Relaxed structures from a DFT study of AlCl3 adsorbed on amorphous InGaZnO4 with 6.9 OH per nm²

They can include metastable forms and reference structures, such as a clean host or a free molecule. Learned potentials proposed many of the starting structures, and made any amorphous part.

A slab (AlCl3Ga12H14In12O55Zn12), relaxed in r2SCAN+rVV10 with the first 49 atoms held:
109
Lattice="10.829 0 0 0.3179 10.7511 0 0 0 33" pbc="T T F"
H 6.159 1.301 5.038
H 9.985 6.903 5
O 6.706 1.677 5.732
H 1.831 8.44 5.737
O 10.09 6.826 5.95
H 6.772 5.285 6.134
O 8.868 9.608 6.05
O 2.513 8.651 6.381
H 3.297 10.146 6.561
Zn 3.717 7.121 6.902
Zn 6.086 3.032 7.03
O 6.423 4.947 6.963
O 2.601 5.678 7.016
In 7.698 0.346 7.124
Zn 0.766 6.134 7.088
Ga 9.493 8.29 7.071
O 3.888 10.652 7.162
O 5.386 7.717 7.442
O 4.489 2.702 8.114
O 0.259 7.92 8.051
O 1.716 3.176 8.243
Zn 1.709 9.127 8.236
Ga 4.83 9.322 8.173
O 7.258 2.042 8.269
In 2.622 1.39 8.402
H 9.552 5.044 8.396
O 10.501 5.272 8.447
O 8.415 7.617 8.45
O 6.345 10.305 8.376
In 3.377 4.463 8.578
In 6.727 6.307 8.645
O 9.246 10.389 8.787
O 0.994 0.127 8.881
O 3.435 8.629 9.243
In 5.629 1.426 9.6
O 8.09 4.944 9.619
O 4.987 5.459 9.582
Ga 10.218 0.599 9.681
O 9.913 2.411 9.734
Zn 8.079 2.971 9.749
In 10.23 7.105 9.838
In 7.68 9.351 9.783
In 0.573 3.853 9.89
O 3.678 0.929 10.12
O 2.184 5.177 10.183
Zn 4.381 7.154 10.381
O 6.287 7.765 10.385
O 6.467 2.804 10.964
Zn 2.419 8.977 10.968
O 6.562 0.077 10.948
O 0.576 8.492 10.879
O 1.563 2.378 11.131
Zn 5.474 4.417 11.189
O 10.405 5.53 11.205
Ga 8.684 4.958 11.439
O 8.793 8.339 11.39
O 10.006 0.334 11.52
Ga 2.915 1.216 11.891
O 3.27 7.304 11.898
Ga 7.153 7.65 12.102
Ga 10.292 9.338 12.074
O 8.942 3.285 12.19
In 2.222 5.443 12.273
O 3.066 10.12 12.308
In 10.782 2.151 12.447
O 7.328 5.798 12.396
In 6.411 1.169 12.63
O 4.206 4.627 12.61
O 4.419 1.807 12.915
O 5.949 8.501 13.182
Zn 4.064 8.616 13.153
O 1.613 1.272 13.467
O 0.918 4.023 13.518
O 1.148 6.563 13.803
Ga 4.887 3.429 13.854
O 10.748 9.489 13.856
O 7.792 10.627 13.853
O 6.672 2.793 14.02
Ga 8.46 3.175 13.996
H 5.244 5.867 14.096
O 8.152 7.666 14.192
Zn 1.847 10.226 14.211
H 1.685 7.226 14.286
O 9.764 1.964 14.428
Ga 7.532 5.955 14.488
O 9.004 4.833 14.601
Ga 7.017 9.159 14.63
Zn 9.192 0.205 14.745
O 5.789 5.335 14.696
O 2.872 8.627 14.723
Ga 10.949 5.255 14.779
Zn 9.94 8.147 15.023
In 1.646 2.54 15.066
O 3.69 3.25 15.298
H 3.419 8.727 15.514
H 3.762 3.977 15.928
O 5.736 9.172 15.896
O 1.336 0.654 15.963
O 10.452 6.626 16.036
O 8.951 9.589 16.017
O 0.934 4.17 16.144
H 6.088 9.27 16.784
H 1.543 0.426 16.873
H 0.504 4.157 17.018
Cl 7.475 6.326 17.036
H 9.103 9.584 16.972
Al 9.616 6.481 17.555
Cl 10.117 4.719 18.667
Cl 9.887 8.238 18.742

A slab (AlCl3Ga12H14In12O55Zn12), relaxed in r2SCAN+rVV10 with the first 49 atoms held:
109
Lattice="10.829 0 0 0.3179 10.7511 0 0 0 33" pbc="T T F"
H 6.159 1.301 5.038
H 9.985 6.903 5
O 6.706 1.677 5.732
H 1.831 8.44 5.737
O 10.09 6.826 5.95
H 6.772 5.285 6.134
O 8.868 9.608 6.05
O 2.513 8.651 6.381
H 3.297 10.146 6.561
Zn 3.717 7.121 6.902
Zn 6.086 3.032 7.03
O 6.423 4.947 6.963
O 2.601 5.678 7.016
In 7.698 0.346 7.124
Zn 0.766 6.134 7.088
Ga 9.493 8.29 7.071
O 3.888 10.652 7.162
O 5.386 7.717 7.442
O 4.489 2.702 8.114
O 0.259 7.92 8.051
O 1.716 3.176 8.243
Zn 1.709 9.127 8.236
Ga 4.83 9.322 8.173
O 7.258 2.042 8.269
In 2.622 1.39 8.402
H 9.552 5.044 8.396
O 10.501 5.272 8.447
O 8.415 7.617 8.45
O 6.345 10.305 8.376
In 3.377 4.463 8.578
In 6.727 6.307 8.645
O 9.246 10.389 8.787
O 0.994 0.127 8.881
O 3.435 8.629 9.243
In 5.629 1.426 9.6
O 8.09 4.944 9.619
O 4.987 5.459 9.582
Ga 10.218 0.599 9.681
O 9.913 2.411 9.734
Zn 8.079 2.971 9.749
In 10.23 7.105 9.838
In 7.68 9.351 9.783
In 0.573 3.853 9.89
O 3.678 0.929 10.12
O 2.184 5.177 10.183
Zn 4.381 7.154 10.381
O 6.287 7.765 10.385
O 6.467 2.804 10.964
Zn 2.419 8.977 10.968
O 0.561 8.513 10.87
O 6.566 0.064 10.97
O 1.557 2.372 11.128
O 10.409 5.544 11.207
Zn 5.653 4.551 11.273
Ga 8.691 4.978 11.428
O 9.976 0.339 11.526
O 8.763 8.318 11.453
Ga 2.913 1.191 11.882
O 3.278 7.298 11.9
Ga 7.112 7.554 12.049
Ga 10.283 9.333 12.089
O 8.944 3.321 12.204
O 7.222 5.731 12.247
In 2.272 5.423 12.292
O 3.087 10.097 12.313
In 10.777 2.169 12.454
In 6.505 1.216 12.615
O 4.292 4.659 12.68
O 4.449 1.728 12.893
O 5.981 8.385 13.206
Zn 4.068 8.588 13.173
O 1.629 1.28 13.45
O 0.946 4.042 13.529
Ga 4.833 3.318 13.809
O 1.199 6.575 13.828
O 10.749 9.512 13.852
O 6.666 2.849 14.009
Ga 8.448 3.314 14.003
O 7.769 10.675 13.994
H 5.627 5.87 14.118
Zn 1.839 10.24 14.22
H 1.735 7.25 14.299
O 9.744 2.06 14.424
O 9.063 4.943 14.645
Ga 6.925 9.171 14.599
Zn 9.213 0.272 14.743
O 8.217 7.807 14.696
O 2.861 8.629 14.723
Ga 0.177 5.302 14.81
O 5.995 5.533 14.948
In 1.617 2.523 15.078
Ga 7.703 6.114 15.137
O 3.693 3.201 15.289
Zn 10.101 8.311 15.275
H 3.377 8.742 15.533
H 3.768 3.963 15.875
O 5.675 9.293 15.891
O 1.473 0.633 15.986
O 0.975 4.18 16.144
O 10.549 6.661 16.149
O 9.913 9.972 16.307
H 5.772 10.052 16.47
H 0.756 0.417 16.596
H 0.676 4.218 17.071
H 9.467 9.936 17.158
Cl 7.759 6.002 17.462
Al 9.947 6.494 17.769
Cl 10.705 4.843 18.896
Cl 9.964 8.258 18.94

A slab (AlCl3Ga12H14In12O55Zn12), relaxed in r2SCAN+rVV10 with the first 49 atoms held:
109
Lattice="10.829 0 0 0.3179 10.7511 0 0 0 33" pbc="T T F"
H 6.159 1.301 5.038
H 9.985 6.903 5
O 6.706 1.677 5.732
H 1.831 8.44 5.737
O 10.09 6.826 5.95
H 6.772 5.285 6.134
O 8.868 9.608 6.05
O 2.513 8.651 6.381
H 3.297 10.146 6.561
Zn 3.717 7.121 6.902
Zn 6.086 3.032 7.03
O 6.423 4.947 6.963
O 2.601 5.678 7.016
In 7.698 0.346 7.124
Zn 0.766 6.134 7.088
Ga 9.493 8.29 7.071
O 3.888 10.652 7.162
O 5.386 7.717 7.442
O 4.489 2.702 8.114
O 0.259 7.92 8.051
O 1.716 3.176 8.243
Zn 1.709 9.127 8.236
Ga 4.83 9.322 8.173
O 7.258 2.042 8.269
In 2.622 1.39 8.402
H 9.552 5.044 8.396
O 10.501 5.272 8.447
O 8.415 7.617 8.45
O 6.345 10.305 8.376
In 3.377 4.463 8.578
In 6.727 6.307 8.645
O 9.246 10.389 8.787
O 0.994 0.127 8.881
O 3.435 8.629 9.243
In 5.629 1.426 9.6
O 8.09 4.944 9.619
O 4.987 5.459 9.582
Ga 10.218 0.599 9.681
O 9.913 2.411 9.734
Zn 8.079 2.971 9.749
In 10.23 7.105 9.838
In 7.68 9.351 9.783
In 0.573 3.853 9.89
O 3.678 0.929 10.12
O 2.184 5.177 10.183
Zn 4.381 7.154 10.381
O 6.287 7.765 10.385
O 6.467 2.804 10.964
Zn 2.419 8.977 10.968
O 0.549 8.515 10.891
O 6.549 0.065 10.983
O 10.441 5.551 11.199
O 1.525 2.361 11.293
Zn 5.689 4.579 11.275
Ga 8.715 5 11.418
O 8.749 8.315 11.475
O 10.018 0.349 11.553
Ga 2.908 1.22 11.825
O 3.266 7.35 11.867
O 8.948 3.339 12.146
Ga 7.098 7.527 12.059
Ga 10.265 9.339 12.106
O 7.203 5.708 12.201
In 2.239 5.443 12.28
O 2.952 10.185 12.322
In 6.445 1.267 12.612
O 4.223 4.676 12.577
In 10.785 2.21 12.68
O 4.359 1.723 12.889
Zn 4.114 8.585 13.12
O 5.996 8.356 13.229
O 0.978 4.046 13.619
Ga 4.701 3.351 13.716
O 1.198 6.656 13.72
O 1.453 1.295 13.948
O 6.528 3.014 13.904
Ga 8.29 3.487 13.903
O 10.66 9.588 13.908
Zn 1.819 10.166 14.038
O 7.16 0.001 14.095
H 1.778 7.3 14.186
O 9.374 2.055 14.343
O 9.113 5.016 14.457
Zn 8.986 0.211 14.567
O 2.878 8.627 14.592
Ga 6.785 9.165 14.704
Ga 0.209 5.412 14.771
O 8.262 8.138 15.023
O 3.777 3.373 15.302
In 1.712 2.712 15.432
H 3.367 8.751 15.42
Ga 8.449 6.373 15.581
Zn 10.263 8.53 15.576
H 10.053 2.091 15.759
H 3.987 4.08 15.921
O 5.411 9.243 15.883
O 10.243 6.668 15.996
O 1.271 4.653 16.178
O 6.998 5.676 16.365
H 5.329 10.076 16.358
O 10.757 2.018 16.459
O 9.676 10.483 16.498
H 6.49 6.34 16.841
H 0.876 4.768 17.049
Cl 1.294 9.231 16.981
H 8.904 10.473 17.076
Al 0.068 0.512 17.379
Cl 2.454 1.288 17.422
Cl 10.243 0.621 19.381

A slab (AlCl3Ga12H14In12O55Zn12), relaxed in r2SCAN+rVV10 with the first 49 atoms held:
109
Lattice="10.829 0 0 0.3179 10.7511 0 0 0 33" pbc="T T F"
H 6.159 1.301 5.038
H 9.985 6.903 5
O 6.706 1.677 5.732
H 1.831 8.44 5.737
O 10.09 6.826 5.95
H 6.772 5.285 6.134
O 8.868 9.608 6.05
O 2.513 8.651 6.381
H 3.297 10.146 6.561
Zn 3.717 7.121 6.902
Zn 6.086 3.032 7.03
O 6.423 4.947 6.963
O 2.601 5.678 7.016
In 7.698 0.346 7.124
Zn 0.766 6.134 7.088
Ga 9.493 8.29 7.071
O 3.888 10.652 7.162
O 5.386 7.717 7.442
O 4.489 2.702 8.114
O 0.259 7.92 8.051
O 1.716 3.176 8.243
Zn 1.709 9.127 8.236
Ga 4.83 9.322 8.173
O 7.258 2.042 8.269
In 2.622 1.39 8.402
H 9.552 5.044 8.396
O 10.501 5.272 8.447
O 8.415 7.617 8.45
O 6.345 10.305 8.376
In 3.377 4.463 8.578
In 6.727 6.307 8.645
O 9.246 10.389 8.787
O 0.994 0.127 8.881
O 3.435 8.629 9.243
In 5.629 1.426 9.6
O 8.09 4.944 9.619
O 4.987 5.459 9.582
Ga 10.218 0.599 9.681
O 9.913 2.411 9.734
Zn 8.079 2.971 9.749
In 10.23 7.105 9.838
In 7.68 9.351 9.783
In 0.573 3.853 9.89
O 3.678 0.929 10.12
O 2.184 5.177 10.183
Zn 4.381 7.154 10.381
O 6.287 7.765 10.385
O 6.467 2.804 10.964
Zn 2.419 8.977 10.968
O 0.575 8.483 10.923
O 6.592 0.098 10.955
O 1.532 2.366 11.24
O 10.401 5.516 11.204
Zn 5.68 4.597 11.283
Ga 8.671 4.976 11.439
O 8.79 8.318 11.356
O 10.024 0.324 11.546
Ga 2.92 1.241 11.826
O 3.277 7.347 11.886
Ga 10.244 9.302 12.107
O 8.89 3.277 12.181
O 7.152 5.709 12.18
Ga 7.165 7.566 12.178
In 2.273 5.461 12.258
O 2.964 10.191 12.299
In 10.731 2.172 12.538
In 6.488 1.305 12.566
O 4.224 4.641 12.628
O 4.399 1.71 12.883
Zn 4.058 8.626 13.128
O 5.909 8.649 13.092
O 0.968 4.109 13.526
O 1.224 6.664 13.704
O 1.504 1.325 13.759
Ga 4.716 3.32 13.759
O 10.718 9.61 13.892
Zn 1.789 10.204 13.911
O 7.377 0.084 13.973
O 6.555 2.98 14.008
Ga 8.349 3.397 13.982
O 8.171 7.835 13.958
H 1.762 7.347 14.161
O 9.102 5.002 14.385
O 9.653 2.162 14.488
Ga 7.018 9.213 14.455
O 2.791 8.677 14.62
Zn 9.136 0.351 14.675
Ga 10.955 5.473 14.663
In 1.552 2.796 15.145
Ga 8.382 6.498 15.219
O 3.65 3.334 15.306
H 3.089 8.718 15.535
Zn 10.478 8.631 15.622
O 10.141 6.823 15.799
H 4.079 2.847 16.023
O 0.881 4.507 16.142
O 6.991 6.076 16.246
O 6.706 9.04 16.232
O 9.571 10.175 16.383
H 6.579 6.893 16.557
H 6.068 9.666 16.591
Cl 3.764 0.427 16.664
H 10.761 1.299 16.742
O 0.895 1.399 16.733
H 8.694 9.953 16.732
H 0.459 4.591 17.002
Cl 1.48 8.971 17.41
Al 1.861 0.267 17.697
Cl 1.945 0.764 19.724

A slab (Ga12H14In12O55Zn12), relaxed in r2SCAN+rVV10 with the first 49 atoms held:
105
Lattice="10.829 0 0 0.3179 10.7511 0 0 0 29" pbc="T T F"
H 6.159 1.301 5.038
H 9.985 6.903 5
O 6.706 1.677 5.732
H 1.831 8.44 5.737
O 10.09 6.826 5.95
H 6.772 5.285 6.134
O 8.868 9.608 6.05
O 2.513 8.651 6.381
H 3.297 10.146 6.561
Zn 3.717 7.121 6.902
Zn 6.086 3.032 7.03
O 6.423 4.947 6.963
O 2.601 5.678 7.016
In 7.698 0.346 7.124
Zn 0.766 6.134 7.088
Ga 9.493 8.29 7.071
O 3.888 10.652 7.162
O 5.386 7.717 7.442
O 4.489 2.702 8.114
O 0.259 7.92 8.051
O 1.716 3.176 8.243
Zn 1.709 9.127 8.236
Ga 4.83 9.322 8.173
O 7.258 2.042 8.269
In 2.622 1.39 8.402
H 9.552 5.044 8.396
O 10.501 5.272 8.447
O 8.415 7.617 8.45
O 6.345 10.305 8.376
In 3.377 4.463 8.578
In 6.727 6.307 8.645
O 9.246 10.389 8.787
O 0.994 0.127 8.881
O 3.435 8.629 9.243
In 5.629 1.426 9.6
O 8.09 4.944 9.619
O 4.987 5.459 9.582
Ga 10.218 0.599 9.681
O 9.913 2.411 9.734
Zn 8.079 2.971 9.749
In 10.23 7.105 9.838
In 7.68 9.351 9.783
In 0.573 3.853 9.89
O 3.678 0.929 10.12
O 2.184 5.177 10.183
Zn 4.381 7.154 10.381
O 6.287 7.765 10.385
O 6.467 2.804 10.964
Zn 2.419 8.977 10.968
O 0.572 8.491 10.884
O 6.595 0.092 10.957
O 1.552 2.387 11.146
Zn 5.479 4.422 11.196
O 10.398 5.523 11.199
Ga 8.682 4.96 11.446
O 8.793 8.356 11.387
O 10.005 0.337 11.523
Ga 2.876 1.192 11.881
O 3.295 7.316 11.89
Ga 7.147 7.687 12.089
Ga 10.303 9.337 12.097
O 8.898 3.28 12.195
In 2.266 5.434 12.281
O 3.014 10.118 12.318
O 7.351 5.844 12.428
In 10.756 2.173 12.459
In 6.461 1.207 12.624
O 4.235 4.599 12.634
O 4.411 1.703 12.894
Zn 4.061 8.616 13.148
O 5.956 8.612 13.125
O 1.592 1.294 13.484
O 0.888 4.046 13.571
Ga 4.755 3.295 13.805
O 1.318 6.554 13.783
O 10.734 9.527 13.876
O 7.41 0.003 14.027
O 6.599 2.906 13.99
Ga 8.421 3.222 14.018
O 8.218 7.803 14.202
Zn 1.813 10.24 14.205
H 1.814 7.251 14.252
O 9.731 2.002 14.44
Ga 7.676 6.062 14.409
O 9.014 4.847 14.597
Ga 6.989 9.186 14.583
O 2.926 8.707 14.742
Zn 9.223 0.222 14.789
Ga 0.168 5.372 14.835
In 1.511 2.56 15.091
O 6.112 5.713 15.233
Zn 10.02 8.188 15.205
O 3.623 3.221 15.288
H 3.459 8.795 15.541
H 5.752 6.539 15.584
H 3.682 4.01 15.841
O 1.231 0.668 16.001
O 10.498 6.642 16.009
O 5.866 8.889 15.974
O 0.951 4.198 16.23
O 9.159 9.706 16.199
H 6.258 9.16 16.809
H 1.592 0.446 16.863
H 0.466 4.254 17.057
H 9.499 9.855 17.084
